Relaxed point defects in LiCrTi2N4 (Imma)

Each is one defect in a periodic cell, named by the atoms that it adds and removes. Nearby atoms may have rearranged, and its site needn't be the most stable one. Unless it was free, the lattice is the bulk crystal's, which may come from another functional.

One N vacancy (Cr12Li12N47Ti24, net moment 0.1 μB), relaxed in PBEsol:
95
Lattice="0 -8.1925 -5.8609 0 8.1925 -5.8609 8.7903 -4.0962 2.9305" pbc="T T T"
Ti 1.488 -2.038 -10.23
N 1.469 -0.008 -10.244
N 0 -2.045 -8.862
N 2.931 -2.046 -8.851
N 5.861 -2.047 -8.852
Ti 5.86 -4.094 -8.786
Ti 0 -0.003 -8.779
Cr 2.925 -0.014 -8.774
Ti 0 4.095 -8.778
N 0 2.048 -8.692
Li 7.346 -2.049 -7.354
Ti 1.568 2.048 -7.437
Ti 1.448 -6.143 -7.302
Ti 7.303 -6.134 -7.299
N 1.469 -4.108 -7.323
N 4.394 -4.109 -7.319
N 7.321 -4.104 -7.314
Li 1.495 -2.066 -7.344
Li 4.389 -2.05 -7.325
N 1.448 0.02 -7.305
N 4.397 0.013 -7.312
Ti 4.441 2.05 -7.283
N 1.445 4.075 -7.304
Ti 2.93 -8.19 -5.856
N 0 -6.143 -5.93
N 2.93 -6.144 -5.922
N 5.859 -6.142 -5.92
Ti 2.932 -4.101 -5.852
Cr 0 -4.047 -5.855
Cr 0 -0.206 -5.879
N 2.901 2.049 -5.934
N 5.858 2.048 -5.916
Ti 2.916 4.097 -5.853
Cr 0 4.321 -5.875
Cr 0 8.134 -5.857
Cr 5.866 -4.11 -5.844
N 0 -2.104 -5.835
N 2.933 -2.046 -5.78
N 5.864 -2.049 -5.803
Ti 2.917 0.007 -5.848
Cr 5.86 0 -5.844
N 0 6.202 -5.839
Ti 7.223 -2.048 -4.506
Ti 7.343 -10.239 -4.371
N 4.396 -8.205 -4.388
N 7.322 -8.205 -4.392
Li 7.295 -6.162 -4.414
Li 1.444 -6.145 -4.423
Li 4.401 -6.146 -4.394
N 1.468 -4.089 -4.383
N 4.393 -4.083 -4.382
N 7.342 -4.076 -4.375
Ti 1.469 -2.056 -4.378
Ti 4.349 -2.046 -4.353
N 1.447 -0.001 -4.406
N 4.392 -0.008 -4.388
N 7.345 -0.022 -4.374
Li 4.395 2.052 -4.384
Li 7.294 2.068 -4.417
N 1.447 4.103 -4.408
N 4.394 4.108 -4.395
Li 1.535 2.051 -4.332
N 0 -2.049 -3.002
N 2.932 -2.049 -2.985
N 5.89 -2.047 -3.003
Ti 5.859 -8.198 -2.921
N 2.926 -6.145 -2.873
Cr 2.93 -4.096 -2.914
Ti 5.873 -4.089 -2.918
Ti 0 0.011 -2.939
Cr 2.934 0.025 -2.929
Ti 5.875 0.001 -2.922
N 5.863 2.049 -2.859
N 0 2.05 -2.875
N 2.931 2.051 -2.867
Ti 0 4.094 -2.938
Cr 2.929 4.089 -2.929
N 5.857 -6.143 -2.85
N 7.323 -8.185 -1.452
N 4.398 -4.104 -1.457
N 7.343 -4.098 -1.476
Li 1.496 -2.028 -1.486
Li 4.396 -2.044 -1.453
N 1.467 0.017 -1.463
N 4.396 0.012 -1.464
N 7.344 0.007 -1.477
Ti 4.385 2.049 -1.469
Ti 7.321 -6.152 -1.448
Li 7.255 -2.045 -1.401
Cr 5.856 -4.071 0.001
Cr 5.861 -0.008 0.002
N 2.927 -2.048 0.071
N 5.859 -2.046 0.063
N 7.323 -4.08 1.467
Ti 4.405 -2.048 1.462
